Relaxed structures from a DFT study of Ni(CH3)Cl adsorbed on Al/Ni-terminated NiAl(110)

They can include metastable forms and reference structures, such as a clean host or a free molecule. Learned potentials proposed many of the starting structures, and made any amorphous part.

A slab (Al32CClH3Ni33), relaxed in rev-vdW-DF2 with the first 32 atoms held:
70
Lattice="9.9787 0 0 -3.3262 9.408 0 0 0 22.5" pbc="T T F"
Ni 0 0 6
Al 2.495 0 6
Ni 4.989 0 6
Al 7.484 0 6
Al -0.832 2.352 6
Ni 1.663 2.352 6
Al 4.158 2.352 6
Ni 6.652 2.352 6
Ni -1.663 4.704 6
Al 0.832 4.704 6
Ni 3.326 4.704 6
Al 5.821 4.704 6
Al -2.495 7.056 6
Ni 0 7.056 6
Al 2.495 7.056 6
Ni 4.989 7.056 6
Al 0.832 1.176 8.037
Ni 3.326 1.176 8.037
Al 5.821 1.176 8.037
Ni 8.316 1.176 8.037
Ni 0 3.528 8.037
Al 2.495 3.528 8.037
Ni 4.989 3.528 8.037
Al 7.484 3.528 8.037
Al -0.832 5.88 8.037
Ni 1.663 5.88 8.037
Al 4.158 5.88 8.037
Ni 6.653 5.88 8.037
Ni -1.663 8.232 8.037
Al 0.832 8.232 8.037
Ni 3.326 8.232 8.037
Al 5.821 8.232 8.037
Al 2.495 0.001 10.044
Al 4.181 2.336 10.039
Ni 1.693 2.362 10.012
Ni -1.664 4.736 10.012
Al 0.83 4.702 10.017
Ni 3.332 4.673 10.015
Al 5.822 4.705 10.044
Al 2.481 7.037 10.036
Ni -0.031 7.051 10.015
Al 7.461 7.073 10.039
Ni 9.945 0.018 10.082
Ni 6.68 2.326 10.082
Al -0.821 2.367 10.061
Ni 4.966 7.077 10.091
Ni 1.69 9.393 10.091
Al 7.484 0 10.176
Ni 1.617 5.814 11.94
Ni 3.383 1.177 11.975
Ni 5.015 3.477 11.973
Ni 0.052 3.601 11.959
Ni 6.634 5.934 11.975
Ni -1.72 8.239 11.974
Al 0.935 1.21 12.103
Al 7.482 3.637 12.103
Al 4.172 5.766 12.125
Ni 3.157 7.993 12.099
Al 0.72 8.208 12.124
Al 5.885 1.146 12.189
Ni 8.495 1.431 12.189
Al 2.525 3.512 12.185
Al -0.857 5.903 12.185
Al 5.772 8.283 12.19
Ni 4.157 9.404 13.753
C 8.583 1.57 14.288
Cl 2.984 7.73 14.458
H -0.33 1.551 14.557
H 8.186 2.56 14.557
H 8.11 0.883 15.1

A slab (Al32CClH3Ni33), relaxed in rev-vdW-DF2 with the first 32 atoms held:
70
Lattice="9.9787 0 0 -3.3262 9.408 0 0 0 22.5" pbc="T T F"
Ni 0 0 6
Al 2.495 0 6
Ni 4.989 0 6
Al 7.484 0 6
Al -0.832 2.352 6
Ni 1.663 2.352 6
Al 4.158 2.352 6
Ni 6.652 2.352 6
Ni -1.663 4.704 6
Al 0.832 4.704 6
Ni 3.326 4.704 6
Al 5.821 4.704 6
Al -2.495 7.056 6
Ni 0 7.056 6
Al 2.495 7.056 6
Ni 4.989 7.056 6
Al 0.832 1.176 8.037
Ni 3.326 1.176 8.037
Al 5.821 1.176 8.037
Ni 8.316 1.176 8.037
Ni 0 3.528 8.037
Al 2.495 3.528 8.037
Ni 4.989 3.528 8.037
Al 7.484 3.528 8.037
Al -0.832 5.88 8.037
Ni 1.663 5.88 8.037
Al 4.158 5.88 8.037
Ni 6.653 5.88 8.037
Ni -1.663 8.232 8.037
Al 0.832 8.232 8.037
Ni 3.326 8.232 8.037
Al 5.821 8.232 8.037
Al 2.492 0.003 10.03
Ni 4.988 0.013 10.013
Al 7.481 0.002 10.042
Ni 6.64 2.349 10.013
Al 9.134 2.341 10.043
Al 5.817 4.705 10.03
Al -2.493 7.055 10.048
Al 2.501 7.072 10.043
Ni 4.996 7.062 10.012
Ni 6.649 9.399 10.012
Ni 1.658 2.37 10.078
Al 4.15 2.358 10.051
Ni -1.651 4.718 10.076
Al 0.827 4.707 10.112
Ni 3.307 4.703 10.077
Ni -0.009 7.04 10.076
Ni 3.302 1.17 11.949
Ni 4.987 3.553 11.949
Ni 6.65 5.868 11.944
Ni -1.653 8.238 11.944
Ni 8.285 1.148 11.975
Ni -0.078 3.416 11.996
Ni 1.742 5.991 11.995
Ni 3.342 8.27 11.975
Al 0.807 1.135 12.146
Al 7.444 3.502 12.14
Al 4.188 5.917 12.146
Al 0.843 8.278 12.14
Al 5.8 1.191 12.165
Al 2.483 3.536 12.24
Al 5.829 8.226 12.16
Al -0.817 5.869 12.287
Ni 0.648 4.835 13.892
H -1.661 6.481 14.283
Cl 2.34 3.64 14.572
C -0.801 5.864 14.609
H -1.226 5.041 15.214
H -0.159 6.531 15.215

A slab (Al32CClH3Ni33), relaxed in rev-vdW-DF2 with the first 32 atoms held:
70
Lattice="9.9787 0 0 -3.3262 9.408 0 0 0 22.5" pbc="T T F"
Ni 0 0 6
Al 2.495 0 6
Ni 4.989 0 6
Al 7.484 0 6
Al -0.832 2.352 6
Ni 1.663 2.352 6
Al 4.158 2.352 6
Ni 6.652 2.352 6
Ni -1.663 4.704 6
Al 0.832 4.704 6
Ni 3.326 4.704 6
Al 5.821 4.704 6
Al -2.495 7.056 6
Ni 0 7.056 6
Al 2.495 7.056 6
Ni 4.989 7.056 6
Al 0.832 1.176 8.037
Ni 3.326 1.176 8.037
Al 5.821 1.176 8.037
Ni 8.316 1.176 8.037
Ni 0 3.528 8.037
Al 2.495 3.528 8.037
Ni 4.989 3.528 8.037
Al 7.484 3.528 8.037
Al -0.832 5.88 8.037
Ni 1.663 5.88 8.037
Al 4.158 5.88 8.037
Ni 6.653 5.88 8.037
Ni -1.663 8.232 8.037
Al 0.832 8.232 8.037
Ni 3.326 8.232 8.037
Al 5.821 8.232 8.037
Ni 0.002 0.029 10.019
Al 7.483 0.019 10.044
Al 4.128 2.316 10.015
Ni 1.638 2.357 10.049
Ni 6.641 2.374 10.039
Al 9.132 2.368 10.05
Al 2.506 7.049 10.04
Ni 0.007 7.068 10.01
Al -0.84 9.404 10.025
Ni 1.664 9.379 10.014
Al 0.824 4.701 10.051
Ni 3.322 4.677 10.099
Al 5.827 4.737 10.11
Ni 8.289 4.719 10.077
Ni 5.01 7.062 10.059
Al 7.481 7.061 10.089
Ni 3.277 1.131 11.944
Ni 4.936 3.389 11.9
Ni 1.669 5.883 11.948
Ni 8.297 1.225 11.982
Ni -0.039 3.543 11.988
Ni 3.329 8.243 11.958
Ni -1.636 8.296 11.974
Al 5.806 1.139 12.136
Al -0.773 5.915 12.12
Al 4.163 5.922 12.127
Al 5.815 8.318 12.111
Al 0.808 1.204 12.19
Al 7.41 3.552 12.182
Ni 6.758 6.015 12.204
Al 0.844 8.23 12.176
Al 2.461 3.526 12.315
Ni 5.411 4.761 13.794
C 6.884 5.959 14.356
Cl 3.563 3.772 14.494
H 6.889 7.04 14.546
H 7.869 5.554 14.634
H 6.166 5.563 15.172

A slab (Al32CClH3Ni33), relaxed in rev-vdW-DF2 with the first 32 atoms held:
70
Lattice="9.9787 0 0 -3.3262 9.408 0 0 0 22.5" pbc="T T F"
Ni 0 0 6
Al 2.495 0 6
Ni 4.989 0 6
Al 7.484 0 6
Al -0.832 2.352 6
Ni 1.663 2.352 6
Al 4.158 2.352 6
Ni 6.652 2.352 6
Ni -1.663 4.704 6
Al 0.832 4.704 6
Ni 3.326 4.704 6
Al 5.821 4.704 6
Al -2.495 7.056 6
Ni 0 7.056 6
Al 2.495 7.056 6
Ni 4.989 7.056 6
Al 0.832 1.176 8.037
Ni 3.326 1.176 8.037
Al 5.821 1.176 8.037
Ni 8.316 1.176 8.037
Ni 0 3.528 8.037
Al 2.495 3.528 8.037
Ni 4.989 3.528 8.037
Al 7.484 3.528 8.037
Al -0.832 5.88 8.037
Ni 1.663 5.88 8.037
Al 4.158 5.88 8.037
Ni 6.653 5.88 8.037
Ni -1.663 8.232 8.037
Al 0.832 8.232 8.037
Ni 3.326 8.232 8.037
Al 5.821 8.232 8.037
Al 2.499 0.019 10.029
Al 4.141 2.341 10.029
Ni 6.639 2.326 10.027
Ni -1.659 4.701 10.038
Ni 3.337 4.704 10.013
Ni 0.021 7.077 10.027
Al 2.52 7.063 10.028
Ni -3.323 9.399 10.012
Ni 1.666 9.406 10.026
Al 4.159 9.382 10.028
Al -0.823 2.365 10.103
Ni 1.64 2.369 10.074
Al 0.822 4.691 10.103
Al 5.847 4.71 10.109
Ni 5.029 7.028 10.07
Al 7.487 7.03 10.109
Ni 8.273 1.085 11.95
Ni 3.313 1.185 11.977
Ni 4.929 3.446 11.955
Ni 1.735 5.951 11.95
Ni 3.351 8.214 11.978
Ni -1.606 8.316 11.955
Al 0.814 1.158 12.14
Al 7.422 3.433 12.075
Al 2.506 3.551 12.14
Al 4.173 5.854 12.129
Al -0.762 5.971 12.076
Al 5.851 8.227 12.128
Al 5.803 1.138 12.193
Ni -0.002 3.53 12.179
Al 0.861 8.261 12.193
Ni 6.708 5.841 12.255
Ni 8.294 4.72 13.811
C 6.735 5.822 14.406
Cl -0.014 3.537 14.534
H 5.74 5.415 14.626
H 6.771 6.897 14.618
H 7.387 5.375 15.233

A slab (Al32CClH3Ni33), relaxed in rev-vdW-DF2 with the first 32 atoms held:
70
Lattice="9.9787 0 0 -3.3262 9.408 0 0 0 22.5" pbc="T T F"
Ni 0 0 6
Al 2.495 0 6
Ni 4.989 0 6
Al 7.484 0 6
Al -0.832 2.352 6
Ni 1.663 2.352 6
Al 4.158 2.352 6
Ni 6.652 2.352 6
Ni -1.663 4.704 6
Al 0.832 4.704 6
Ni 3.326 4.704 6
Al 5.821 4.704 6
Al -2.495 7.056 6
Ni 0 7.056 6
Al 2.495 7.056 6
Ni 4.989 7.056 6
Al 0.832 1.176 8.037
Ni 3.326 1.176 8.037
Al 5.821 1.176 8.037
Ni 8.316 1.176 8.037
Ni 0 3.528 8.037
Al 2.495 3.528 8.037
Ni 4.989 3.528 8.037
Al 7.484 3.528 8.037
Al -0.832 5.88 8.037
Ni 1.663 5.88 8.037
Al 4.158 5.88 8.037
Ni 6.653 5.88 8.037
Ni -1.663 8.232 8.037
Al 0.832 8.232 8.037
Ni 3.326 8.232 8.037
Al 5.821 8.232 8.037
Al -0.829 2.343 10.044
Ni 1.655 2.349 10.021
Al 4.149 2.34 10.045
Al 0.836 4.712 10.037
Ni 3.338 4.694 10.04
Ni 5.006 7.046 10.048
Ni 0.01 7.065 10.019
Al 2.496 7.059 10.041
Ni -3.306 9.398 10.017
Al -0.826 9.404 10.038
Al 4.169 9.404 10.047
Ni 5.01 0.021 10.083
Ni 6.637 2.33 10.065
Al 5.833 4.704 10.069
Ni 8.306 4.702 10.072
Al 7.486 7.043 10.086
Ni 4.888 3.531 11.941
Ni 8.336 1.143 11.954
Ni 3.304 1.152 11.959
Ni 0.021 3.543 11.956
Ni 1.659 5.89 11.972
Ni 3.33 8.242 11.961
Ni -1.639 8.265 11.977
Al 7.552 3.473 12.114
Al -0.802 5.905 12.136
Al 4.111 5.905 12.12
Ni 6.646 5.882 12.059
Al 5.833 8.249 12.146
Al 0.831 1.183 12.166
Al 2.464 3.526 12.153
Al 0.833 8.228 12.159
Al 5.832 1.2 12.368
Ni 6.107 3.023 13.962
H 5.861 0.182 14.392
Cl 6.395 5.127 14.363
C 5.834 1.248 14.687
H 4.881 1.41 15.221
H 6.709 1.372 15.359
